Relaxed structures from a DFT study of the fcc Cu(001) / fcc Rh(001) junction

They can include metastable forms and reference structures, such as a clean host or a free molecule. Learned potentials proposed many of the starting structures, and made any amorphous part.

The stack (Cu28Rh20), relaxed in r2SCAN under constraints:
48
Lattice="5.2158 0 0 0 5.2158 0 0 0 33" pbc="T T F"
Cu 1.304 1.304 6.5
Cu 3.912 1.304 6.5
Cu 1.304 3.912 6.5
Cu 3.912 3.912 6.5
Cu 0 0 8.204
Cu 2.608 0 8.204
Cu 0 2.608 8.204
Cu 2.608 2.608 8.204
Cu 1.304 1.304 9.907
Cu 3.912 1.304 9.907
Cu 1.304 3.912 9.907
Cu 3.912 3.912 9.907
Cu 0 0 11.616
Cu 2.608 0 11.616
Cu 0 2.608 11.616
Cu 2.608 2.608 11.616
Cu 1.304 1.304 13.32
Cu 3.912 1.304 13.32
Cu 1.304 3.912 13.32
Cu 3.912 3.912 13.32
Cu 0 0 15.017
Cu 2.608 0 15.017
Cu 0 2.608 15.017
Cu 2.608 2.608 15.017
Cu 1.304 1.304 16.713
Cu 3.912 1.304 16.713
Cu 1.304 3.912 16.713
Cu 3.912 3.912 16.713
Rh 0 0 18.591
Rh 2.608 0 18.591
Rh 0 2.608 18.591
Rh 2.608 2.608 18.591
Rh 1.304 1.304 20.504
Rh 3.912 1.304 20.504
Rh 1.304 3.912 20.504
Rh 3.912 3.912 20.504
Rh 0 0 22.474
Rh 2.608 0 22.474
Rh 0 2.608 22.474
Rh 2.608 2.608 22.474
Rh 1.304 1.304 24.424
Rh 3.912 1.304 24.424
Rh 1.304 3.912 24.424
Rh 3.912 3.912 24.424
Rh 0.001 0 26.377
Rh 2.608 0 26.377
Rh 0.001 2.608 26.377
Rh 2.608 2.608 26.377

One of the parted halves (Cu28), relaxed in r2SCAN with the first 12 atoms held:
28
Lattice="5.2158 0 0 0 5.2158 0 0 0 33" pbc="T T F"
Cu 1.304 1.304 6.5
Cu 3.912 1.304 6.5
Cu 1.304 3.912 6.5
Cu 3.912 3.912 6.5
Cu 0 0 8.204
Cu 2.608 0 8.204
Cu 0 2.608 8.204
Cu 2.608 2.608 8.204
Cu 1.304 1.304 9.907
Cu 3.912 1.304 9.907
Cu 1.304 3.912 9.907
Cu 3.912 3.912 9.907
Cu 0 0 11.612
Cu 2.607 0 11.611
Cu 0 2.608 11.612
Cu 2.607 2.608 11.612
Cu 1.304 1.305 13.317
Cu 3.911 1.304 13.313
Cu 1.304 3.912 13.317
Cu 3.911 3.912 13.314
Cu 2.609 0.001 15.032
Cu 5.213 0.001 15.032
Cu 2.61 2.609 15.032
Cu 5.213 2.608 15.032
Cu 1.304 1.306 16.675
Cu 3.911 1.305 16.681
Cu 1.303 3.912 16.674
Cu 3.912 3.913 16.68

One of the parted halves (Rh20), relaxed in r2SCAN with the first 8 atoms held:
20
Lattice="5.2158 0 0 0 5.2158 0 0 0 33" pbc="T T F"
Rh 1.304 1.304 24.424
Rh 3.912 1.304 24.424
Rh 1.304 3.912 24.424
Rh 3.912 3.912 24.424
Rh 0.001 0 26.377
Rh 2.608 0 26.377
Rh 0.001 2.608 26.377
Rh 2.608 2.608 26.377
Rh 0.001 0 18.623
Rh 2.609 0 18.623
Rh 0.001 2.608 18.623
Rh 2.609 2.608 18.623
Rh 1.305 1.304 20.509
Rh 3.913 1.304 20.509
Rh 1.305 3.912 20.509
Rh 3.913 3.912 20.509
Rh 0.001 0 22.474
Rh 2.609 0 22.474
Rh 0.001 2.608 22.474
Rh 2.609 2.608 22.474
